Relaxed structures from a DFT study of one Ni atom on free-standing monolayer 1H-WS2 with a vacancy of one W and all its six S neighbours

They can include metastable forms and reference structures, such as a clean host or a free molecule. Learned potentials proposed many of the starting structures, and made any amorphous part.

A slab (NiS48W26, net moment 2 μB), relaxed in r2SCAN+rVV10:
75
Lattice="14.2655 8.2362 0 -14.2655 8.2362 0 0 0 17" pbc="T T F"
S -2.919 1.685 6.948
S 2.975 1.738 6.949
S -4.728 4.524 6.95
S 1.544 4.479 6.944
S 4.725 4.546 6.948
S -7.957 4.593 6.948
S 7.932 4.588 6.943
S -6.37 7.317 6.948
S -3.17 7.304 6.945
S -0.008 7.308 6.943
S 3.155 7.314 6.945
S 6.355 7.328 6.945
S -7.978 10.066 6.949
S -4.758 10.082 6.945
S -1.575 10.106 6.948
S 1.558 10.111 6.949
S 4.743 10.094 6.948
S 7.983 10.068 6.95
S -3.107 12.895 6.944
S -0.018 13.025 6.949
S -1.553 4.459 6.951
S -9.653 7.362 6.951
S 9.626 7.351 6.951
S 3.062 12.914 6.951
W -1.379 2.646 8.501
W -4.654 2.687 8.5
W 1.404 2.675 8.5
W 4.672 2.709 8.5
W -0.006 5.447 8.5
W -9.581 5.531 8.5
W -6.342 5.474 8.5
W -3.152 5.452 8.5
W 3.144 5.461 8.5
W 6.332 5.487 8.5
W 9.544 5.517 8.5
Ni -13.93 8.041 8.504
W 11.283 8.106 8.501
W -11.298 8.177 8.5
W -7.986 8.24 8.5
W -4.765 8.235 8.5
W -1.586 8.244 8.5
W 1.569 8.249 8.5
W 4.751 8.244 8.5
W 7.968 8.239 8.5
W -6.36 10.988 8.5
W -3.158 11.018 8.5
W 3.136 11.031 8.5
W 6.353 10.99 8.5
W -0.01 11.071 8.5
W -1.615 13.917 8.5
W 1.534 13.931 8.5
S -1.553 4.46 10.049
S -9.653 7.362 10.049
S 9.626 7.35 10.049
S 3.062 12.914 10.049
S -2.919 1.685 10.053
S 2.975 1.739 10.051
S -4.728 4.524 10.051
S 1.544 4.479 10.056
S 4.725 4.546 10.053
S -7.957 4.593 10.052
S 7.932 4.588 10.057
S -6.37 7.317 10.053
S -3.17 7.304 10.056
S -0.008 7.308 10.057
S 3.155 7.314 10.055
S 6.355 7.328 10.056
S -7.978 10.066 10.052
S -4.758 10.082 10.055
S -1.575 10.106 10.053
S 1.558 10.111 10.052
S 4.743 10.094 10.053
S 7.983 10.068 10.051
S -3.107 12.895 10.056
S -0.019 13.025 10.051

A slab (NiS48W26, net moment 2 μB), relaxed in r2SCAN+rVV10:
75
Lattice="14.2655 8.2362 0 -14.2655 8.2362 0 0 0 17" pbc="T T F"
S -4.732 4.524 6.948
S -1.55 4.456 6.944
S 4.721 4.501 6.949
S -6.362 7.306 6.944
S -3.162 7.292 6.945
S 0.001 7.285 6.943
S 3.163 7.281 6.944
S 6.364 7.294 6.948
S -11.353 9.898 6.948
S -7.99 10.045 6.949
S 7.971 10.044 6.949
S 11.283 9.953 6.949
S -4.75 10.071 6.947
S -1.565 10.088 6.948
S 1.569 10.083 6.947
S 4.751 10.059 6.945
S -6.315 12.807 6.948
S 6.327 12.801 6.943
S 3.101 12.873 6.944
S 0.012 13.002 6.949
S 1.547 4.437 6.952
S -9.633 7.328 6.952
S 9.647 7.34 6.951
S -3.069 12.891 6.951
W 1.372 2.624 8.5
W -1.411 2.653 8.5
W -3.151 5.439 8.5
W 0 5.425 8.5
W 3.146 5.429 8.5
W -6.339 5.465 8.5
W 6.335 5.452 8.5
W -11.29 8.084 8.5
W -7.974 8.217 8.5
W -4.758 8.222 8.5
W -1.576 8.227 8.5
W 1.58 8.221 8.5
W 4.758 8.212 8.5
W 7.979 8.218 8.5
W 11.292 8.155 8.5
W -9.618 10.9 8.5
W 9.587 10.922 8.5
W -6.36 10.968 8.5
W -3.143 11.008 8.5
W 0.004 11.048 8.5
W 3.151 10.995 8.5
W 6.354 10.965 8.5
W -4.691 13.745 8.5
W 4.715 13.731 8.5
W -1.541 13.909 8.5
W 1.608 13.895 8.5
Ni -0.344 16.253 8.501
S 1.547 4.437 10.049
S -9.633 7.328 10.049
S 9.647 7.34 10.049
S -3.069 12.891 10.049
S -4.732 4.524 10.053
S -1.551 4.457 10.056
S 4.721 4.501 10.05
S -6.361 7.306 10.056
S -3.162 7.292 10.055
S 0.001 7.286 10.057
S 3.163 7.281 10.056
S 6.364 7.294 10.052
S -11.353 9.899 10.052
S -7.99 10.045 10.05
S 7.971 10.044 10.052
S 11.283 9.953 10.051
S -4.75 10.071 10.052
S -1.565 10.088 10.051
S 1.569 10.083 10.053
S 4.751 10.059 10.055
S -6.315 12.807 10.052
S 6.327 12.801 10.057
S 3.101 12.872 10.056
S 0.012 13.002 10.051

A slab (NiS48W26), relaxed in r2SCAN+rVV10:
75
Lattice="14.2655 8.2362 0 -14.2655 8.2362 0 0 0 17" pbc="T T F"
S -2.943 1.698 6.95
S -4.724 4.529 6.949
S 1.549 4.476 6.947
S 4.733 4.544 6.949
S -7.953 4.591 6.948
S 7.947 4.587 6.944
S -6.367 7.317 6.948
S -3.163 7.301 6.945
S -0.001 7.304 6.943
S 3.164 7.312 6.947
S 6.369 7.326 6.946
S -4.747 10.082 6.945
S -1.568 10.1 6.948
S 1.566 10.105 6.947
S 4.749 10.09 6.947
S 7.984 10.065 6.949
S -3.085 12.901 6.947
S -0.013 13.016 6.949
S 2.98 1.731 6.952
S -1.545 4.448 6.954
S 9.65 7.349 6.952
S -9.656 7.357 6.957
S -7.971 10.065 6.951
S 3.066 12.909 6.95
W -1.387 2.623 8.5
W -4.66 2.692 8.5
W 1.413 2.669 8.5
W 4.673 2.702 8.5
W -3.145 5.449 8.5
W -0.002 5.443 8.5
W -6.337 5.474 8.5
W 3.153 5.458 8.5
W 6.342 5.483 8.5
W 11.305 8.119 8.5
W -11.311 8.166 8.5
W -7.984 8.239 8.5
W -4.759 8.234 8.5
W -1.579 8.239 8.5
W 1.576 8.246 8.5
W 4.761 8.241 8.5
W 7.985 8.239 8.5
W -6.349 10.987 8.5
W -3.145 11.019 8.5
W 3.142 11.026 8.5
W 6.356 10.989 8.5
W -0.002 11.06 8.5
W -4.705 13.753 8.5
W 4.688 13.758 8.5
W -1.586 13.929 8.5
W 1.536 13.927 8.5
Ni 0.25 16.257 8.5
S 2.98 1.731 10.049
S -1.545 4.448 10.046
S 9.65 7.349 10.049
S -9.656 7.357 10.043
S -7.971 10.065 10.049
S 3.066 12.909 10.05
S -2.943 1.698 10.051
S -4.724 4.529 10.051
S 1.549 4.476 10.053
S 4.733 4.544 10.051
S -7.953 4.591 10.052
S 7.947 4.587 10.056
S -6.367 7.317 10.052
S -3.163 7.301 10.055
S -0.001 7.304 10.057
S 3.164 7.312 10.053
S 6.369 7.326 10.054
S -4.747 10.082 10.055
S -1.568 10.1 10.052
S 1.566 10.105 10.053
S 4.749 10.09 10.053
S 7.984 10.065 10.051
S -3.085 12.901 10.053
S -0.013 13.016 10.051

A slab (NiS48W26, net moment 2 μB), relaxed in r2SCAN+rVV10:
75
Lattice="14.2655 8.2362 0 -14.2655 8.2362 0 0 0 17" pbc="T T F"
S -4.733 4.539 6.946
S 4.725 4.539 6.947
S -7.936 4.584 6.942
S 7.93 4.586 6.942
S -9.611 7.343 6.935
S -6.354 7.321 6.945
S -3.157 7.3 6.946
S -0.004 7.285 6.949
S 3.149 7.298 6.946
S 6.347 7.321 6.945
S 9.608 7.347 6.939
S 11.245 9.944 6.949
S -7.96 10.066 6.947
S -4.744 10.082 6.946
S 4.736 10.082 6.945
S 7.953 10.065 6.948
S -3.115 12.901 6.941
S 3.109 12.902 6.943
S -1.558 4.435 6.952
S 1.548 4.429 6.955
S -11.25 9.942 6.952
S -1.56 10.115 6.951
S 1.551 10.114 6.954
S 0.003 13.099 6.978
Ni -0.038 0.509 8.499
W -1.475 2.596 8.5
W 1.462 2.584 8.5
W -3.148 5.444 8.501
W -0.005 5.41 8.5
W 3.14 5.441 8.5
W -9.538 5.522 8.5
W -6.334 5.48 8.501
W 6.327 5.481 8.501
W 9.534 5.523 8.5
W -11.232 8.095 8.5
W 11.237 8.104 8.5
W -7.962 8.237 8.5
W -4.752 8.235 8.5
W -1.578 8.241 8.5
W 1.571 8.239 8.5
W 4.744 8.234 8.501
W 7.956 8.237 8.501
W -9.573 10.938 8.5
W 9.565 10.939 8.501
W -6.348 10.986 8.5
W -3.146 11.021 8.5
W 3.14 11.021 8.5
W 6.341 10.985 8.501
W -0.006 11.101 8.5
W -1.673 13.941 8.5
W 1.668 13.946 8.5
S -1.558 4.435 10.049
S 1.548 4.428 10.045
S -11.25 9.942 10.049
S -1.56 10.115 10.05
S 1.55 10.114 10.047
S 0.003 13.099 10.022
S -4.733 4.539 10.055
S 4.725 4.538 10.054
S -7.937 4.585 10.059
S 7.93 4.586 10.058
S -9.611 7.343 10.065
S -6.354 7.321 10.056
S -3.157 7.3 10.055
S -0.004 7.285 10.051
S 3.149 7.298 10.056
S 6.347 7.321 10.057
S 9.609 7.347 10.062
S 11.245 9.944 10.052
S -7.96 10.066 10.053
S -4.744 10.082 10.055
S 4.736 10.082 10.056
S 7.953 10.065 10.054
S -3.115 12.901 10.059
S 3.108 12.902 10.057
